Relaxed structures: La2NiGa6

Films of La2NiGa6 with (111) faces were cut to different thicknesses. Each has the bulk's composition, and bare surfaces. Indices refer to the conventional cell of the ordered crystal (Fm-3m). The in-plane lattice was held at the bulk's, and all atoms relaxed.

La2NiGa6 (Fm-3m), relaxed in PBEsol:
{"group": "Fm-3m", "cell": {"a": 8.824}, "sites": [["Ga", "24e", 0, 0, 0.2792], ["La", "8c", 0.25, 0.25, 0.25], ["Ni", "4a", 0, 0, 0]]}

La2NiGa6 (Fm-3m), relaxed in r2SCAN+rVV10:
{"group": "Fm-3m", "cell": {"a": 8.874}, "sites": [["Ga", "24e", 0, 0, 0.2807], ["La", "8c", 0.25, 0.25, 0.25], ["Ni", "4a", 0, 0, 0]]}

The (111) surface of La2NiGa6 (Fm-3m), 5.1 Å film, relaxed in r2SCAN:
9
Lattice="6.3028 0 0 -3.1514 5.4584 0 0 0 15.8453" pbc="T T F"
La 0 0 6.143
Ga -1.299 2.889 6.797
Ga 1.299 2.889 6.797
Ga 0 5.138 6.797
Ni 3.151 1.819 7.923
Ga 1.299 0.75 9.048
Ga 5.004 0.75 9.048
Ga 3.151 3.959 9.048
La 0 3.639 9.702

The (111) surface of La2NiGa6 (Fm-3m), 5.1 Å film, relaxed in PBEsol:
9
Lattice="6.2395 0 0 -3.1197 5.4035 0 0 0 15.8453" pbc="T T F"
La 0 0 6.222
Ga -1.302 2.85 6.758
Ga 1.302 2.85 6.758
Ga 0 5.106 6.758
Ni 3.12 1.801 7.923
Ga 1.302 0.752 9.087
Ga 4.937 0.752 9.087
Ga 3.12 3.9 9.087
La 0 3.602 9.623

The (111) surface of La2NiGa6 (Fm-3m), 5.1 Å film, relaxed in r2SCAN+rVV10:
9
Lattice="6.2747 0 0 -3.1374 5.4341 0 0 0 15.8453" pbc="T T F"
La 0 0 6.147
Ga -1.294 2.875 6.796
Ga 1.294 2.875 6.796
Ga 0 5.117 6.796
Ni 3.137 1.811 7.923
Ga 1.294 0.747 9.049
Ga 4.98 0.747 9.049
Ga 3.137 3.94 9.049
La 0 3.623 9.698

The (111) surface of La2NiGa6 (Fm-3m), 10.2 Å film, relaxed in r2SCAN:
18
Lattice="6.3028 0 0 -3.1514 5.4584 0 0 0 20.9399" pbc="T T F"
La 0 0 6.53
Ga -1.338 2.866 6.6
Ga 1.338 2.866 6.6
Ga 0 5.184 6.6
Ni 3.151 1.819 7.952
Ga 1.332 0.769 9.214
Ga 4.971 0.769 9.214
Ga 3.151 3.921 9.214
La 0 3.639 9.431
La 3.151 1.819 11.509
Ga 0 1.538 11.726
Ga -1.82 4.69 11.726
Ga 1.82 4.69 11.726
Ni 0 3.639 12.988
Ga 3.151 0.274 14.34
Ga 1.813 2.592 14.34
Ga 4.489 2.592 14.34
La 0 0 14.41

The (111) surface of La2NiGa6 (Fm-3m), 10.2 Å film, relaxed in PBEsol:
18
Lattice="6.2395 0 0 -3.1197 5.4035 0 0 0 20.9399" pbc="T T F"
La 0 0 6.6
Ga -1.352 2.822 6.602
Ga 1.352 2.822 6.602
Ga 0 5.164 6.602
Ni 3.12 1.801 7.987
Ga 1.333 0.769 9.249
Ga 4.907 0.769 9.249
Ga 3.12 3.865 9.249
La 0 3.602 9.393
La 3.12 1.801 11.547
Ga 0 1.539 11.691
Ga -1.787 4.634 11.691
Ga 1.787 4.634 11.691
Ni 0 3.602 12.953
La 0 0 14.34
Ga 3.12 0.24 14.338
Ga 1.767 2.582 14.338
Ga 4.472 2.582 14.338

The (111) surface of La2NiGa6 (Fm-3m), 10.2 Å film, relaxed in r2SCAN+rVV10:
18
Lattice="6.2747 0 0 -3.1374 5.4341 0 0 0 20.9399" pbc="T T F"
La 0 0 6.546
Ga -1.337 2.851 6.606
Ga 1.337 2.851 6.606
Ga 0 5.166 6.606
Ni 3.137 1.811 7.966
Ga 1.328 0.767 9.227
Ga 4.947 0.767 9.227
Ga 3.137 3.9 9.227
La 0 3.623 9.42
La 3.137 1.811 11.52
Ga 0 1.534 11.713
Ga -1.809 4.667 11.713
Ga 1.809 4.667 11.713
Ni 0 3.623 12.973
Ga 3.137 0.268 14.334
Ga 1.801 2.583 14.334
Ga 4.474 2.583 14.334
La 0 0 14.394

The (111) surface of La2NiGa6 (Fm-3m), 15.3 Å film, relaxed in r2SCAN:
27
Lattice="6.3028 0 0 -3.1514 5.4584 0 0 0 26.0344" pbc="T T F"
Ga -1.337 2.867 6.542
Ga 1.337 2.867 6.542
Ga 0 5.183 6.542
La 0 0 6.563
Ni 3.151 1.819 7.897
Ga 1.37 0.791 9.257
Ga 4.933 0.791 9.257
Ga 3.151 3.876 9.257
La 0 3.639 9.351
Ga 0 1.564 11.601
Ga -1.797 4.676 11.601
Ga 1.797 4.676 11.601
La 3.151 1.819 11.702
Ni 0 3.639 13.017
La 0 0 14.332
Ga 3.151 0.256 14.434
Ga 1.797 2.601 14.434
Ga 4.506 2.601 14.434
La 0 3.639 16.684
Ga 1.781 1.028 16.778
Ga 4.522 1.028 16.778
Ga 3.151 3.402 16.778
Ni 0 0 18.138
La 3.151 1.819 19.472
Ga 0 2.095 19.492
Ga -1.337 4.411 19.492
Ga 1.337 4.411 19.492

The (111) surface of La2NiGa6 (Fm-3m), 15.3 Å film, relaxed in PBEsol:
27
Lattice="6.2395 0 0 -3.1197 5.4035 0 0 0 26.0344" pbc="T T F"
La 0 0 6.646
Ga -1.351 2.822 6.586
Ga 1.351 2.822 6.586
Ga 0 5.162 6.586
Ni 3.12 1.801 7.965
Ga 1.365 0.788 9.302
Ga 4.875 0.788 9.302
Ga 3.12 3.828 9.302
La 0 3.602 9.361
Ga 0 1.564 11.621
Ga -1.765 4.621 11.621
Ga 1.765 4.621 11.621
La 3.12 1.801 11.719
Ni 0 3.602 13.017
La 0 0 14.316
Ga 3.12 0.237 14.414
Ga 1.765 2.583 14.414
Ga 4.475 2.583 14.414
Ga 1.755 1.013 16.732
Ga 4.484 1.013 16.732
Ga 3.12 3.377 16.732
La 0 3.602 16.673
Ni 0 0 18.069
La 3.12 1.801 19.388
Ga 0 2.042 19.448
Ga -1.351 4.382 19.448
Ga 1.351 4.382 19.448

The (111) surface of La2NiGa6 (Fm-3m), 15.3 Å film, relaxed in r2SCAN+rVV10:
27
Lattice="6.2747 0 0 -3.1374 5.4341 0 0 0 26.0344" pbc="T T F"
La 0 0 6.587
Ga -1.336 2.852 6.56
Ga 1.336 2.852 6.56
Ga 0 5.165 6.56
Ni 3.137 1.811 7.925
Ga 1.365 0.788 9.277
Ga 4.91 0.788 9.277
Ga 3.137 3.858 9.277
La 0 3.623 9.354
Ga 0 1.56 11.607
Ga -1.786 4.654 11.607
Ga 1.786 4.654 11.607
La 3.137 1.811 11.711
Ni 0 3.623 13.017
La 0 0 14.324
Ga 3.137 0.251 14.428
Ga 1.786 2.591 14.428
Ga 4.489 2.591 14.428
La 0 3.623 16.68
Ga 1.773 1.023 16.757
Ga 4.502 1.023 16.757
Ga 3.137 3.387 16.757
Ni 0 0 18.11
La 3.137 1.811 19.448
Ga 0 2.081 19.474
Ga -1.336 4.394 19.474
Ga 1.336 4.394 19.474

The (111) surface of La2NiGa6 (Fm-3m), 20.4 Å film, relaxed in r2SCAN:
36
Lattice="6.3028 0 0 -3.1514 5.4584 0 0 0 31.129" pbc="T T F"
La 0 0 6.546
Ga -1.343 2.864 6.496
Ga 1.343 2.864 6.496
Ga 0 5.189 6.496
Ni 3.151 1.819 7.869
Ga 1.371 0.792 9.239
Ga 4.931 0.792 9.239
Ga 3.151 3.875 9.239
La 0 3.639 9.31
Ga 0 1.568 11.578
Ga -1.794 4.674 11.578
Ga 1.794 4.674 11.578
La 3.151 1.819 11.701
Ni 0 3.639 13.005
La 0 0 14.305
Ga 3.151 0.23 14.436
Ga 1.775 2.614 14.436
Ga 4.528 2.614 14.436
Ga 1.775 1.025 16.693
Ga 4.528 1.025 16.693
Ga 3.151 3.409 16.693
La 0 3.639 16.824
Ni 0 0 18.124
La 3.151 1.819 19.428
Ga 0 2.071 19.551
Ga -1.358 4.423 19.551
Ga 1.358 4.423 19.551
La 0 0 21.819
Ga -1.371 2.847 21.89
Ga 1.371 2.847 21.89
Ga 0 5.222 21.89
Ni 3.151 1.819 23.26
Ga 1.343 0.775 24.633
Ga 4.96 0.775 24.633
La 0 3.639 24.583
Ga 3.151 3.908 24.633

The (111) surface of La2NiGa6 (Fm-3m), 20.4 Å film, relaxed in PBEsol:
36
Lattice="6.2395 0 0 -3.1197 5.4035 0 0 0 31.129" pbc="T T F"
Ga -1.355 2.82 6.569
Ga 1.355 2.82 6.569
Ga 0 5.167 6.569
La 0 0 6.656
Ni 3.12 1.801 7.961
Ga 1.366 0.789 9.309
Ga 4.873 0.789 9.309
Ga 3.12 3.826 9.309
La 0 3.602 9.351
Ga 0 1.568 11.626
Ga -1.762 4.62 11.626
Ga 1.762 4.62 11.626
La 3.12 1.801 11.741
Ni 0 3.602 13.027
La 0 0 14.317
Ga 3.12 0.216 14.439
Ga 1.747 2.594 14.439
Ga 4.493 2.594 14.439
Ga 1.747 1.008 16.69
Ga 4.493 1.008 16.69
Ga 3.12 3.387 16.69
La 0 3.602 16.812
Ni 0 0 18.102
La 3.12 1.801 19.388
Ga 0 2.035 19.503
Ga -1.358 4.386 19.503
Ga 1.358 4.386 19.503
La 0 0 21.778
Ga -1.366 2.814 21.82
Ga 1.366 2.814 21.82
Ga 0 5.18 21.82
Ni 3.12 1.801 23.168
La 0 3.602 24.473
Ga 1.355 0.782 24.56
Ga 4.884 0.782 24.56
Ga 3.12 3.839 24.56

The (111) surface of La2NiGa6 (Fm-3m), 20.4 Å film, relaxed in r2SCAN+rVV10:
36
Lattice="6.2747 0 0 -3.1374 5.4341 0 0 0 31.129" pbc="T T F"
Ga -1.34 2.849 6.528
Ga 1.34 2.849 6.528
Ga 0 5.17 6.528
La 0 0 6.582
Ni 3.137 1.811 7.909
Ga 1.366 0.789 9.27
Ga 4.909 0.789 9.27
La 0 3.623 9.329
Ga 3.137 3.857 9.27
Ga 0 1.563 11.596
Ga -1.784 4.652 11.596
Ga 1.784 4.652 11.596
La 3.137 1.811 11.719
Ni 0 3.623 13.015
La 0 0 14.309
Ga 3.137 0.227 14.439
Ga 1.765 2.603 14.439
Ga 4.509 2.603 14.439
Ga 1.765 1.019 16.69
Ga 4.509 1.019 16.69
Ga 3.137 3.396 16.69
La 0 3.623 16.82
Ni 0 0 18.114
La 3.137 1.811 19.41
Ga 0 2.059 19.533
Ga -1.354 4.404 19.533
Ga 1.354 4.404 19.533
La 0 0 21.8
Ga -1.366 2.834 21.859
Ga 1.366 2.834 21.859
Ga 0 5.2 21.859
Ni 3.137 1.811 23.22
La 0 3.623 24.547
Ga 1.34 0.774 24.601
Ga 4.935 0.774 24.601
Ga 3.137 3.887 24.601
